Relaxed structures from a DFT study of the CsCl-type RuAl(110) / about 5 Å of melt-quenched TaN / CsCl-type RuAl(110) junction

They can include metastable forms and reference structures, such as a clean host or a free molecule. Learned potentials proposed many of the starting structures, and made any amorphous part.

The stack (60 Al, 16 N, 60 Ru and 16 Ta atoms), relaxed in r2SCAN under constraints:
152
Lattice="8.9491 0 0 2.983 8.4373 0 0 0 38" pbc="T T F"
Al 1.492 0 6.5
Al 4.475 0 6.5
Al 7.458 0 6.5
Ru 2.983 2.109 6.5
Ru 5.966 2.109 6.5
Ru 8.949 2.109 6.5
Al 1.492 4.219 6.5
Al 4.475 4.219 6.5
Al 7.458 4.219 6.5
Ru 2.983 6.328 6.5
Ru 5.966 6.328 6.5
Ru 8.949 6.328 6.5
Ru 0 0 8.609
Ru 2.983 0 8.609
Ru 5.966 0 8.609
Al 1.492 2.109 8.609
Al 4.475 2.109 8.609
Al 7.458 2.109 8.609
Ru 2.983 4.219 8.609
Ru 5.966 4.219 8.609
Ru 8.949 4.219 8.609
Al 4.475 6.328 8.609
Al 7.458 6.328 8.609
Al 10.441 6.328 8.609
Al 1.497 0.008 10.691
Al 4.477 0 10.694
Al 7.445 0.004 10.7
Ru 2.989 2.112 10.719
Ru 5.961 2.101 10.726
Ru 8.946 2.118 10.707
Al 1.502 4.219 10.701
Al 4.495 4.217 10.705
Al 7.424 4.221 10.693
Ru 2.991 6.331 10.706
Ru 5.963 6.332 10.724
Ru 8.943 6.325 10.703
Ru 2.994 0.014 12.806
Al 1.49 2.112 12.827
Al 7.452 2.107 12.847
Ru 3.018 4.222 12.801
Ru 8.899 4.22 12.767
Al 7.451 6.32 12.848
Al 10.432 6.33 12.785
Ru 2.991 8.428 12.779
Ru 8.916 8.426 12.83
Al 4.489 2.111 12.876
Ru 5.971 4.197 12.879
Al 4.503 6.314 12.851
Al 10.378 4.249 14.625
Al 7.473 0.1 14.723
Al 4.474 8.406 14.741
Al 4.428 0.002 14.878
Al 4.502 4.2 14.934
Al 7.448 4.229 14.942
Ru 2.954 6.304 14.987
Ru 3.002 2.138 15.14
Ru 9 2.162 15.072
Ru 6.036 6.318 15.146
Ru 8.982 6.381 15.14
Ru 6.015 2.092 15.167
N 10.392 5.457 16.258
N 3.347 7.58 16.564
N 6.116 0.594 16.812
N 9.369 2.853 17.035
Ta 2.227 3.812 17.137
Ta 1.287 0.951 17.261
Ta 4.452 1.631 17.315
Ta 4.614 6.225 17.317
Ta 10.421 7.414 17.373
Ta 7.561 6.942 17.548
Ta 7.596 2.062 17.569
N 3.538 4.86 18.295
N 2.605 2.139 18.428
N 4.662 7.845 18.56
N 6.296 5.698 18.731
N 9.212 6.227 18.72
N 4.359 0.037 18.933
N 5.39 2.69 18.872
N 7.268 0.554 19.091
N 8.136 3.237 19.224
Ta 1.092 2.697 19.84
Ta 2.037 5.521 19.83
Ta 4.853 4.502 19.941
Ta 3.086 8.265 19.884
Ta 7.913 5.068 19.993
Ta 3.879 1.738 20.124
Ta 5.894 7.353 20.131
Ta 8.969 7.815 20.205
Ta 6.765 2.201 20.365
N 2.951 3.65 20.617
N 3.917 6.37 20.608
N 1.933 0.851 20.739
Ru 0.413 0.971 22.209
Ru 6.35 4.923 22.212
Ru 9.372 5.082 22.164
Ru 3.366 5.033 22.268
Ru 3.235 0.644 22.375
Ru 6.219 0.771 22.392
Al 7.711 7.007 22.518
Al 10.791 7.204 22.455
Al 4.855 2.893 22.565
Al 1.892 3.015 22.609
Al 7.926 2.995 22.672
Al 4.801 7.008 22.654
Al 7.819 0.822 24.55
Al 4.825 5.017 24.543
Al 7.825 5.029 24.536
Al 1.863 5.055 24.523
Ru 9.3 7.128 24.53
Ru 3.311 7.153 24.528
Al 1.839 0.803 24.603
Al 4.798 0.797 24.614
Ru 3.347 2.921 24.56
Ru 6.323 2.927 24.597
Ru 9.336 2.944 24.625
Ru 6.328 7.102 24.606
Ru 0.35 0.813 26.676
Ru 3.332 0.803 26.694
Ru 6.324 0.81 26.678
Al 1.867 2.919 26.706
Al 4.825 2.917 26.696
Al 7.808 2.923 26.703
Ru 3.336 5.036 26.67
Ru 6.319 5.029 26.683
Ru 9.312 5.032 26.674
Al 4.815 7.137 26.682
Al 7.828 7.135 26.688
Al 10.788 7.142 26.672
Al 1.847 0.809 28.782
Al 4.83 0.809 28.782
Al 7.813 0.809 28.782
Ru 3.338 2.918 28.782
Ru 6.321 2.918 28.782
Ru 9.304 2.918 28.782
Al 1.847 5.027 28.782
Al 4.83 5.027 28.782
Al 7.813 5.027 28.782
Ru 3.338 7.137 28.782
Ru 6.321 7.137 28.782
Ru 9.304 7.137 28.782
Ru 0.355 0.809 30.891
Ru 3.338 0.809 30.891
Ru 6.321 0.809 30.891
Al 1.847 2.918 30.891
Al 4.83 2.918 30.891
Al 7.813 2.918 30.891
Ru 3.338 5.027 30.891
Ru 6.321 5.027 30.891
Ru 9.304 5.027 30.891
Al 4.83 7.137 30.891
Al 7.813 7.137 30.891
Al 10.796 7.137 30.891

The stack (60 Al, 16 N, 60 Ru and 16 Ta atoms), relaxed in r2SCAN under constraints:
152
Lattice="8.9491 0 0 2.983 8.4373 0 0 0 38" pbc="T T F"
Al 1.492 0 6.5
Al 4.475 0 6.5
Al 7.458 0 6.5
Ru 2.983 2.109 6.5
Ru 5.966 2.109 6.5
Ru 8.949 2.109 6.5
Al 1.492 4.219 6.5
Al 4.475 4.219 6.5
Al 7.458 4.219 6.5
Ru 2.983 6.328 6.5
Ru 5.966 6.328 6.5
Ru 8.949 6.328 6.5
Ru 0 0 8.609
Ru 2.983 0 8.609
Ru 5.966 0 8.609
Al 1.492 2.109 8.609
Al 4.475 2.109 8.609
Al 7.458 2.109 8.609
Ru 2.983 4.219 8.609
Ru 5.966 4.219 8.609
Ru 8.949 4.219 8.609
Al 4.475 6.328 8.609
Al 7.458 6.328 8.609
Al 10.441 6.328 8.609
Al 4.454 -0.001 10.704
Ru 2.977 2.106 10.698
Ru 5.966 2.106 10.697
Ru 8.952 2.108 10.697
Al 4.484 4.216 10.695
Al 7.458 4.219 10.696
Al 10.433 4.219 10.687
Ru 2.984 6.319 10.73
Ru 5.966 6.329 10.722
Ru 8.951 6.334 10.721
Al 4.483 8.431 10.718
Al 10.452 8.435 10.714
Al 1.478 2.095 12.788
Al 4.476 2.133 12.766
Al 7.459 2.109 12.767
Ru 2.969 4.234 12.786
Ru 8.959 4.231 12.811
Ru 5.978 4.266 12.811
Ru 3.004 8.41 12.827
Ru 8.913 8.43 12.805
Al 4.489 6.341 12.891
Al 7.475 6.336 12.867
Al 10.424 6.341 12.883
Ru 5.981 8.418 12.879
Al 7.374 0.014 14.751
Al 1.478 4.171 14.814
Al 7.512 4.227 14.807
Al 4.441 4.252 14.762
Al 4.536 0.121 14.935
Ru 2.987 2.122 14.925
Ru 8.903 2.039 14.991
Ru 5.981 2.19 14.951
Al 4.546 8.412 14.974
Ru 6.044 6.256 15.238
Ru 2.947 6.352 15.157
Ru 8.964 6.305 15.324
N 7.457 7.277 16.388
Ta 4.364 2.661 16.999
Ta 1.413 2.295 17.147
Ta 11.717 8.075 17.12
N 1.638 0.212 17.177
Ta 7.347 2.5 17.17
Ta 4.616 5.463 17.322
Ta 10.521 5.2 17.482
N 8.795 3.842 17.747
Ta 7.509 5.639 17.697
Ta 3.556 0.092 17.824
N 5.976 3.953 17.897
N 7.31 0.718 18.029
N 2.944 3.749 17.999
N 3.163 6.571 18.305
N 4.718 1.754 18.885
N 7.958 7.42 18.99
N 1.003 2.05 19.23
N 10.244 5.103 19.537
N 2.617 0.18 19.734
Ta 6.251 0.737 19.73
Ta 2.911 2.335 19.832
N 7.378 5.14 19.818
Ta 5.731 3.83 20.007
N 7.272 2.384 20.144
Ta 8.891 3.582 20.102
Ta 3.085 5.85 20.171
Ta 9.014 6.457 20.445
Ta 6.14 6.779 20.351
N 10.857 7.694 20.441
Ta 0.718 0.397 20.458
N 3.808 3.969 20.753
Ru 7.361 2.624 22.245
Ru 1.387 2.514 22.306
Ru 4.41 2.671 22.328
Ru 4.531 6.926 22.434
Ru 10.591 6.938 22.477
Al 3 0.573 22.584
Ru 7.527 6.917 22.563
Al 5.933 0.566 22.726
Al 2.974 4.722 22.704
Al 8.992 4.742 22.71
Al 6.01 4.798 22.716
Al 8.935 0.596 22.972
Al 2.985 2.682 24.613
Al 5.937 2.689 24.624
Ru 4.451 0.59 24.71
Al 8.949 2.683 24.663
Ru 4.477 4.791 24.7
Ru 7.474 4.768 24.704
Ru 10.459 4.775 24.707
Al 3.004 6.896 24.733
Al 5.98 6.88 24.715
Al 8.997 6.889 24.714
Ru 1.553 0.568 24.786
Ru 7.416 0.597 24.785
Al 5.941 0.567 26.85
Ru 1.504 2.672 26.799
Ru 4.478 2.689 26.801
Ru 7.456 2.678 26.808
Al 2.987 4.784 26.832
Al 5.978 4.783 26.823
Al 8.961 4.777 26.828
Ru 4.485 6.886 26.827
Ru 7.474 6.882 26.814
Ru 10.449 6.899 26.831
Al 3.014 0.56 26.866
Al 8.96 0.568 26.85
Ru 1.5 0.565 28.923
Ru 4.483 0.565 28.923
Ru 7.466 0.565 28.923
Al 2.991 2.675 28.923
Al 5.974 2.675 28.923
Al 8.957 2.675 28.923
Ru 4.483 4.784 28.923
Ru 7.466 4.784 28.923
Ru 10.449 4.784 28.923
Al 2.991 6.893 28.923
Al 5.974 6.893 28.923
Al 8.957 6.893 28.923
Al 2.991 0.565 31.033
Al 5.974 0.565 31.033
Al 8.957 0.565 31.033
Ru 1.5 2.675 31.033
Ru 4.483 2.675 31.033
Ru 7.466 2.675 31.033
Al 2.991 4.784 31.033
Al 5.974 4.784 31.033
Al 8.957 4.784 31.033
Ru 4.483 6.893 31.033
Ru 7.466 6.893 31.033
Ru 10.449 6.893 31.033

The stack (60 Al, 16 N, 60 Ru and 16 Ta atoms), relaxed in r2SCAN under constraints:
152
Lattice="8.9491 0 0 2.983 8.4373 0 0 0 38" pbc="T T F"
Al 1.492 0 6.5
Al 4.475 0 6.5
Al 7.458 0 6.5
Ru 2.983 2.109 6.5
Ru 5.966 2.109 6.5
Ru 8.949 2.109 6.5
Al 1.492 4.219 6.5
Al 4.475 4.219 6.5
Al 7.458 4.219 6.5
Ru 2.983 6.328 6.5
Ru 5.966 6.328 6.5
Ru 8.949 6.328 6.5
Ru 0 0 8.609
Ru 2.983 0 8.609
Ru 5.966 0 8.609
Al 1.492 2.109 8.609
Al 4.475 2.109 8.609
Al 7.458 2.109 8.609
Ru 2.983 4.219 8.609
Ru 5.966 4.219 8.609
Ru 8.949 4.219 8.609
Al 4.475 6.328 8.609
Al 7.458 6.328 8.609
Al 10.441 6.328 8.609
Al 1.506 0.009 10.676
Al 4.454 0.005 10.667
Al 7.463 0.004 10.671
Ru 2.982 2.128 10.735
Ru 5.963 2.115 10.711
Ru 8.959 2.116 10.723
Al 4.483 4.224 10.718
Al 7.463 4.221 10.725
Al 10.431 4.223 10.724
Ru 2.99 6.327 10.706
Ru 5.963 6.324 10.717
Ru 8.951 6.32 10.709
Ru 5.933 0.009 12.728
Ru 0.026 0.016 12.756
Ru 2.979 0.001 12.795
Al 7.458 2.126 12.819
Ru 2.987 4.244 12.84
Al 4.485 6.335 12.84
Al 7.466 6.312 12.825
Al 10.467 6.321 12.809
Al 1.495 2.128 12.897
Al 4.478 2.132 12.858
Ru 5.961 4.205 12.85
Ru 8.956 4.202 12.891
Al 10.369 8.394 14.593
Al 4.451 0.006 14.79
Al 1.56 0.071 14.824
Al 1.542 4.224 14.884
Al 4.413 4.322 14.898
Ru 8.968 6.39 14.937
Al 7.467 4.283 14.954
Ru 3.012 2.125 15.12
Ru 5.984 2.252 15.077
Ru 5.987 6.304 15.056
Ru 3.053 6.563 15.167
Ru 8.883 2.112 15.262
N 7.295 1.101 16.147
N 9.687 5.019 16.459
Ta 11.529 8.254 17.078
Ta 5.677 0.515 17.262
Ta 5.897 3.718 17.374
Ta 8.107 6.076 17.442
Ta 5.145 6.674 17.37
Ta 2.814 1.364 17.464
Ta 9.197 3.314 17.498
Ta 2.325 5.564 17.646
N 4.184 4.765 17.83
N 6.854 7.893 17.818
N 9.838 7.328 17.919
N 1.285 0.104 18.024
N 4.759 2.042 18.239
N 7.499 2.86 18.482
N 1.975 2.801 18.741
N 6.433 5.465 18.664
N 9.136 5.008 19
N 2.594 5.907 19.713
Ta 6.636 1.562 19.79
Ta 4.468 5.024 19.912
Ta 6.744 7.241 19.886
Ta 9.645 6.968 20.023
Ta 3.868 7.831 20.026
N 8.025 0.194 20.077
Ta 3.72 2.014 20.096
N 5.219 0.199 20.211
Ta 7.453 4.337 20.194
N 2.516 0.447 20.341
Ta 1.603 4.116 20.272
N 5.56 3.303 20.467
Ru 8.539 8.435 22.23
Ru 11.462 8.38 22.212
Ru 8.813 4.144 22.337
Ru 5.617 8.407 22.343
Ru 2.883 4.048 22.395
Ru 5.755 4.219 22.354
Al 1.212 2.02 22.548
Al 7.227 6.248 22.546
Al 7.184 2.104 22.6
Al 10.222 6.224 22.645
Al 4.206 6.307 22.552
Al 4.23 2.047 22.787
Al 4.177 8.361 24.527
Al 10.16 8.366 24.548
Ru 5.737 2.041 24.645
Ru 8.689 2.039 24.58
Al 10.222 4.148 24.598
Al 4.254 4.166 24.633
Al 7.206 4.173 24.581
Ru 2.735 6.267 24.6
Ru 5.709 6.28 24.588
Ru 8.689 6.265 24.587
Al 7.194 8.356 24.56
Ru 2.687 2.012 24.659
Al 7.225 2.046 26.726
Al 1.22 2.054 26.732
Al 4.226 2.052 26.728
Ru 2.736 4.161 26.709
Ru 5.729 4.156 26.718
Ru 8.699 4.164 26.695
Al 4.235 6.264 26.713
Al 7.203 6.272 26.708
Al 10.188 6.267 26.711
Ru 5.709 8.381 26.708
Ru 8.698 8.376 26.701
Ru 11.684 8.37 26.696
Ru 2.736 2.048 28.808
Ru 5.719 2.048 28.808
Ru 8.702 2.048 28.808
Al 4.228 4.158 28.808
Al 7.211 4.158 28.808
Al 10.194 4.158 28.808
Ru 2.736 6.267 28.808
Ru 5.719 6.267 28.808
Ru 8.702 6.267 28.808
Al 4.228 8.376 28.808
Al 7.211 8.376 28.808
Al 10.194 8.376 28.808
Al 1.245 2.048 30.918
Al 4.228 2.048 30.918
Al 7.211 2.048 30.918
Ru 2.736 4.158 30.918
Ru 5.719 4.158 30.918
Ru 8.702 4.158 30.918
Al 4.228 6.267 30.918
Al 7.211 6.267 30.918
Al 10.194 6.267 30.918
Ru 5.719 8.376 30.918
Ru 8.702 8.376 30.918
Ru 11.686 8.376 30.918

One of the parted halves (30 Al and 30 Ru atoms), relaxed in r2SCAN with the first 24 atoms held:
60
Lattice="8.9491 0 0 2.983 8.4373 0 0 0 38" pbc="T T F"
Al 1.492 0 6.5
Al 4.475 0 6.5
Al 7.458 0 6.5
Ru 2.983 2.109 6.5
Ru 5.966 2.109 6.5
Ru 8.949 2.109 6.5
Al 1.492 4.219 6.5
Al 4.475 4.219 6.5
Al 7.458 4.219 6.5
Ru 2.983 6.328 6.5
Ru 5.966 6.328 6.5
Ru 8.949 6.328 6.5
Ru 0 0 8.609
Ru 2.983 0 8.609
Ru 5.966 0 8.609
Al 1.492 2.109 8.609
Al 4.475 2.109 8.609
Al 7.458 2.109 8.609
Ru 2.983 4.219 8.609
Ru 5.966 4.219 8.609
Ru 8.949 4.219 8.609
Al 4.475 6.328 8.609
Al 7.458 6.328 8.609
Al 10.441 6.328 8.609
Al 1.492 0.003 10.702
Al 4.475 0.003 10.703
Al 7.458 0.003 10.702
Ru 2.984 2.113 10.712
Ru 5.967 2.112 10.712
Ru 8.95 2.112 10.712
Al 1.492 4.222 10.702
Al 4.476 4.222 10.702
Al 7.458 4.222 10.703
Ru 2.984 6.331 10.712
Ru 5.967 6.331 10.712
Ru 8.95 6.331 10.712
Ru 0.002 0.005 12.796
Ru 2.985 0.005 12.797
Ru 5.967 0.005 12.796
Al 1.493 2.115 12.821
Al 4.477 2.114 12.822
Al 7.458 2.114 12.821
Ru 2.985 4.224 12.796
Ru 5.967 4.224 12.797
Ru 8.95 4.224 12.796
Al 4.476 6.333 12.821
Al 7.459 6.333 12.821
Al 10.442 6.333 12.821
Al 1.493 0.008 14.886
Al 4.476 0.008 14.886
Al 7.46 0.008 14.886
Ru 2.985 2.118 14.912
Ru 5.969 2.118 14.912
Ru 8.951 2.117 14.911
Al 4.476 4.227 14.887
Al 7.46 4.226 14.886
Al 10.442 4.227 14.885
Ru 2.985 6.336 14.912
Ru 5.968 6.336 14.912
Ru 8.951 6.336 14.912

One of the parted halves (30 Al and 30 Ru atoms, net moment 5.9 μB), relaxed in r2SCAN with the first 24 atoms held:
60
Lattice="8.9491 0 0 2.983 8.4373 0 0 0 38" pbc="T T F"
Al 1.492 0 6.5
Al 4.475 0 6.5
Al 7.458 0 6.5
Ru 2.983 2.109 6.5
Ru 5.966 2.109 6.5
Ru 8.949 2.109 6.5
Al 1.492 4.219 6.5
Al 4.475 4.219 6.5
Al 7.458 4.219 6.5
Ru 2.983 6.328 6.5
Ru 5.966 6.328 6.5
Ru 8.949 6.328 6.5
Ru 0 0 8.609
Ru 2.983 0 8.609
Ru 5.966 0 8.609
Al 1.492 2.109 8.609
Al 4.475 2.109 8.609
Al 7.458 2.109 8.609
Ru 2.983 4.219 8.609
Ru 5.966 4.219 8.609
Ru 8.949 4.219 8.609
Al 4.475 6.328 8.609
Al 7.458 6.328 8.609
Al 10.441 6.328 8.609
Al 1.492 0 10.705
Al 4.475 0 10.705
Al 7.457 0 10.706
Ru 2.983 2.109 10.711
Ru 5.966 2.11 10.711
Ru 8.949 2.109 10.711
Al 1.491 4.219 10.705
Al 4.475 4.219 10.705
Al 7.458 4.219 10.705
Ru 2.983 6.328 10.711
Ru 5.966 6.328 10.711
Ru 8.949 6.328 10.711
Ru 0.001 0 12.802
Ru 2.983 0 12.802
Ru 5.966 0 12.802
Al 1.492 2.109 12.816
Al 4.475 2.11 12.817
Al 7.458 2.109 12.817
Ru 2.983 4.219 12.802
Ru 5.967 4.219 12.802
Ru 8.949 4.218 12.802
Al 4.475 6.328 12.816
Al 7.458 6.328 12.817
Al 10.44 6.328 12.816
Al 1.492 0.001 14.891
Al 4.475 0 14.891
Al 7.458 0.001 14.891
Ru 2.983 2.109 14.913
Ru 5.966 2.11 14.913
Ru 8.95 2.11 14.913
Al 1.492 4.219 14.891
Al 4.474 4.219 14.891
Al 7.458 4.219 14.892
Ru 2.983 6.329 14.913
Ru 5.965 6.328 14.913
Ru 8.95 6.328 14.913

One of the parted halves (30 Al, 16 N, 30 Ru and 16 Ta atoms), relaxed in r2SCAN with the first 24 atoms held:
92
Lattice="8.9491 0 0 2.983 8.4373 0 0 0 38" pbc="T T F"
Al 1.847 0.809 28.782
Al 4.83 0.809 28.782
Al 7.813 0.809 28.782
Ru 3.338 2.918 28.782
Ru 6.321 2.918 28.782
Ru 9.304 2.918 28.782
Al 1.847 5.027 28.782
Al 4.83 5.027 28.782
Al 7.813 5.027 28.782
Ru 3.338 7.137 28.782
Ru 6.321 7.137 28.782
Ru 9.304 7.137 28.782
Ru 0.355 0.809 30.891
Ru 3.338 0.809 30.891
Ru 6.321 0.809 30.891
Al 1.847 2.918 30.891
Al 4.83 2.918 30.891
Al 7.813 2.918 30.891
Ru 3.338 5.027 30.891
Ru 6.321 5.027 30.891
Ru 9.304 5.027 30.891
Al 4.83 7.137 30.891
Al 7.813 7.137 30.891
Al 10.796 7.137 30.891
N 10.324 5.566 16.179
N 3.518 7.606 16.236
N 6.049 0.255 16.842
Ta 1.286 0.846 17.145
N 9.38 2.679 17.122
Ta 2.025 3.966 17.055
Ta 10.531 7.187 17.107
Ta 4.528 1.469 17.346
Ta 4.526 6.379 17.319
Ta 7.57 1.854 17.822
Ta 7.606 7.015 17.844
N 3.623 4.739 18.025
N 2.667 2.058 18.265
N 4.721 7.86 18.533
N 5.483 2.589 18.722
N 6.312 5.636 18.683
N 9.264 6.289 18.753
N 4.367 0.095 19.032
N 7.244 0.582 19.289
N 8.092 3.209 19.256
Ta 1.112 2.691 19.558
Ta 2.042 5.501 19.675
Ta 4.868 4.504 19.795
Ta 3.095 8.269 19.838
Ta 7.921 5.039 20.034
Ta 3.86 1.781 20.091
Ta 5.89 7.31 20.148
Ta 8.977 7.823 20.323
Ta 6.665 2.274 20.459
N 2.939 3.675 20.451
N 3.894 6.326 20.497
N 1.904 0.895 20.683
Ru 0.404 0.939 22.182
Ru 6.35 4.929 22.196
Ru 3.369 5.02 22.173
Ru 9.383 5.11 22.156
Ru 3.21 0.658 22.336
Ru 6.236 0.774 22.476
Al 10.82 7.197 22.466
Al 4.828 2.906 22.565
Al 1.873 3.005 22.566
Al 7.695 7.014 22.577
Al 7.946 3 22.685
Al 4.808 7.008 22.666
Ru 3.333 2.929 24.546
Al 4.82 5.008 24.533
Al 7.822 5.029 24.534
Al 1.87 5.053 24.506
Ru 3.313 7.145 24.528
Al 1.841 0.804 24.588
Al 4.777 0.803 24.614
Al 7.832 0.826 24.562
Ru 6.322 2.933 24.595
Ru 9.345 2.95 24.623
Ru 6.317 7.102 24.621
Ru 9.304 7.125 24.551
Ru 0.354 0.814 26.674
Ru 3.329 0.803 26.693
Ru 6.322 0.81 26.676
Al 1.869 2.919 26.709
Al 4.821 2.917 26.69
Al 7.808 2.922 26.702
Ru 3.333 5.035 26.665
Ru 6.318 5.027 26.683
Ru 9.313 5.03 26.672
Al 4.81 7.135 26.69
Al 7.827 7.134 26.693
Al 10.792 7.143 26.677

One of the parted halves (30 Al, 8 N, 30 Ru and 8 Ta atoms), relaxed in r2SCAN with the first 24 atoms held:
76
Lattice="8.9491 0 0 2.983 8.4373 0 0 0 38" pbc="T T F"
Al 1.492 0 6.5
Al 4.475 0 6.5
Al 7.458 0 6.5
Ru 2.983 2.109 6.5
Ru 5.966 2.109 6.5
Ru 8.949 2.109 6.5
Al 1.492 4.219 6.5
Al 4.475 4.219 6.5
Al 7.458 4.219 6.5
Ru 2.983 6.328 6.5
Ru 5.966 6.328 6.5
Ru 8.949 6.328 6.5
Ru 0 0 8.609
Ru 2.983 0 8.609
Ru 5.966 0 8.609
Al 1.492 2.109 8.609
Al 4.475 2.109 8.609
Al 7.458 2.109 8.609
Ru 2.983 4.219 8.609
Ru 5.966 4.219 8.609
Ru 8.949 4.219 8.609
Al 4.475 6.328 8.609
Al 7.458 6.328 8.609
Al 10.441 6.328 8.609
Al 4.471 0.003 10.708
Al 7.461 0.004 10.707
Ru 2.979 2.109 10.701
Ru 5.969 2.11 10.704
Ru 8.956 2.115 10.697
Al 4.479 4.217 10.694
Al 7.456 4.221 10.696
Al 10.44 4.223 10.689
Ru 2.984 6.326 10.724
Ru 5.965 6.328 10.717
Ru 8.952 6.335 10.722
Al 4.481 8.435 10.717
Ru 5.966 0.002 12.822
Al 1.483 2.089 12.8
Al 4.464 2.125 12.782
Al 7.489 2.111 12.785
Ru 2.98 4.23 12.79
Ru 8.963 4.232 12.8
Ru 5.959 4.255 12.811
Ru 2.98 8.427 12.824
Ru 5.99 8.416 12.843
Al 4.464 6.349 12.88
Al 7.47 6.334 12.856
Al 10.438 6.346 12.885
Al 1.505 4.182 14.775
Al 7.494 4.209 14.771
Al 4.43 4.295 14.798
Al 7.439 0.013 14.897
Al 4.546 0.111 14.888
Ru 5.978 2.168 14.921
Al 4.454 8.399 14.887
Ru 2.976 2.067 14.988
Ru 8.96 2.057 15.075
Ru 5.979 6.31 15.144
Ru 2.915 6.348 15.186
Ru 8.924 6.304 15.177
N 7.527 7.253 16.322
Ta 4.455 2.669 16.929
Ta 7.448 2.578 17.213
Ta 1.452 2.579 17.288
Ta 7.367 5.514 17.437
Ta 10.556 5.457 17.387
Ta 6.028 8.186 17.397
Ta 4.467 5.535 17.482
Ta 11.855 8.328 17.532
N 2.953 3.968 17.623
N 5.972 3.975 17.667
N 8.931 4.043 17.791
N 7.404 0.924 18.123
N 1.541 0.851 18.184
N 2.819 6.591 18.413
N 6.033 6.609 18.487

One of the parted halves (30 Al, 8 N, 30 Ru and 8 Ta atoms), relaxed in r2SCAN with the first 24 atoms held:
76
Lattice="8.9491 0 0 2.983 8.4373 0 0 0 38" pbc="T T F"
Ru 1.5 0.565 28.923
Ru 4.483 0.565 28.923
Ru 7.466 0.565 28.923
Al 2.991 2.675 28.923
Al 5.974 2.675 28.923
Al 8.957 2.675 28.923
Ru 4.483 4.784 28.923
Ru 7.466 4.784 28.923
Ru 10.449 4.784 28.923
Al 2.991 6.893 28.923
Al 5.974 6.893 28.923
Al 8.957 6.893 28.923
Al 2.991 0.565 31.033
Al 5.974 0.565 31.033
Al 8.957 0.565 31.033
Ru 1.5 2.675 31.033
Ru 4.483 2.675 31.033
Ru 7.466 2.675 31.033
Al 2.991 4.784 31.033
Al 5.974 4.784 31.033
Al 8.957 4.784 31.033
Ru 4.483 6.893 31.033
Ru 7.466 6.893 31.033
Ru 10.449 6.893 31.033
N 1.177 2.143 19.133
N 4.901 1.947 19.309
N 10.279 5.009 19.438
N 4.648 5.154 19.573
N 7.377 4.992 19.846
N 2.452 0.069 19.925
Ta 2.953 1.906 19.963
Ta 5.817 3.623 20.058
N 7.613 2.06 20.216
Ta 9.127 3.484 20.172
Ta 2.873 5.898 20.193
N 10.643 7.623 20.206
Ta 0.355 0.563 20.276
Ta 6.153 0.74 20.293
Ta 8.886 6.28 20.296
Ta 5.864 6.649 20.394
Ru 1.49 2.61 22.29
Ru 7.465 2.563 22.326
Ru 4.517 2.665 22.289
Ru 7.491 6.933 22.437
Ru 10.471 7.04 22.363
Ru 4.416 6.832 22.457
Al 2.975 0.528 22.632
Al 2.956 4.718 22.692
Al 6.003 4.747 22.723
Al 8.986 4.796 22.689
Al 5.903 0.595 22.904
Al 9.017 0.571 22.916
Al 2.993 2.696 24.643
Al 5.961 2.683 24.659
Al 8.97 2.68 24.65
Ru 4.473 4.775 24.687
Ru 7.481 4.764 24.678
Ru 10.447 4.789 24.686
Al 2.97 6.887 24.717
Al 5.972 6.853 24.681
Al 8.966 6.897 24.698
Ru 1.56 0.563 24.774
Ru 4.425 0.571 24.78
Ru 7.463 0.583 24.797
Ru 1.499 2.68 26.796
Ru 4.484 2.679 26.806
Ru 7.465 2.677 26.811
Al 2.99 4.78 26.824
Al 5.978 4.779 26.813
Al 8.955 4.781 26.824
Ru 4.485 6.881 26.815
Ru 7.463 6.883 26.81
Ru 10.445 6.887 26.822
Al 2.99 0.562 26.892
Al 5.962 0.561 26.86
Al 8.969 0.561 26.858

One of the parted halves (30 Al, 16 N, 30 Ru and 16 Ta atoms), relaxed in r2SCAN with the first 24 atoms held:
92
Lattice="8.9491 0 0 2.983 8.4373 0 0 0 38" pbc="T T F"
Al 1.492 0 6.5
Al 4.475 0 6.5
Al 7.458 0 6.5
Ru 2.983 2.109 6.5
Ru 5.966 2.109 6.5
Ru 8.949 2.109 6.5
Al 1.492 4.219 6.5
Al 4.475 4.219 6.5
Al 7.458 4.219 6.5
Ru 2.983 6.328 6.5
Ru 5.966 6.328 6.5
Ru 8.949 6.328 6.5
Ru 0 0 8.609
Ru 2.983 0 8.609
Ru 5.966 0 8.609
Al 1.492 2.109 8.609
Al 4.475 2.109 8.609
Al 7.458 2.109 8.609
Ru 2.983 4.219 8.609
Ru 5.966 4.219 8.609
Ru 8.949 4.219 8.609
Al 4.475 6.328 8.609
Al 7.458 6.328 8.609
Al 10.441 6.328 8.609
Al 1.501 0.001 10.675
Al 4.449 0.001 10.66
Al 7.468 0.001 10.67
Ru 2.976 2.124 10.733
Ru 5.962 2.11 10.71
Ru 8.964 2.111 10.724
Al 4.479 4.218 10.72
Al 7.465 4.214 10.729
Al 10.427 4.221 10.725
Ru 2.988 6.321 10.708
Ru 5.962 6.316 10.721
Ru 8.95 6.317 10.71
Ru 5.926 0.005 12.715
Ru 0.025 0.013 12.763
Al 7.464 2.122 12.809
Ru 2.976 4.237 12.843
Al 4.473 6.329 12.85
Al 7.467 6.3 12.828
Al 10.461 6.318 12.806
Ru 5.955 8.43 12.786
Al 1.501 2.123 12.914
Al 4.467 2.127 12.851
Ru 5.958 4.193 12.854
Ru 8.96 4.194 12.903
Al 10.35 8.404 14.581
Al 1.555 0.06 14.826
Al 7.421 8.414 14.765
Al 1.56 4.204 14.915
Al 4.398 4.328 14.886
Ru 8.979 6.38 14.943
Al 7.463 4.276 14.961
Ru 5.972 6.291 15.048
Ru 3.056 2.112 15.125
Ru 5.972 2.255 15.063
Ru 3.026 6.571 15.178
Ru 8.878 2.098 15.289
N 7.261 1.112 16.156
N 9.696 5.009 16.468
Ta 11.46 8.205 17.056
Ta 5.598 0.501 17.19
Ta 5.047 6.601 17.345
Ta 5.78 3.632 17.358
Ta 8.057 6.049 17.424
Ta 2.756 1.292 17.486
Ta 9.167 3.289 17.513
N 4.082 4.75 17.912
Ta 2.169 5.631 17.872
N 9.714 7.331 17.92
N 6.774 7.812 17.872
N 1.227 0.046 18.037
N 4.719 1.977 18.336
N 7.466 2.877 18.52
N 6.38 5.384 18.613
N 1.862 2.646 18.81
N 9.248 5.041 18.955
Ta 6.347 1.602 19.774
Ta 4.516 4.922 19.883
Ta 6.591 7.217 19.87
Ta 3.627 7.785 19.864
Ta 9.527 7.032 19.962
N 7.826 0.268 20.108
Ta 3.388 1.763 20.091
Ta 7.483 4.427 20.05
Ta 1.673 4.048 20.204
N 2.59 5.918 20.179
N 5.069 0.125 20.397
N 2.266 0.228 20.621
N 5.844 3.439 20.673
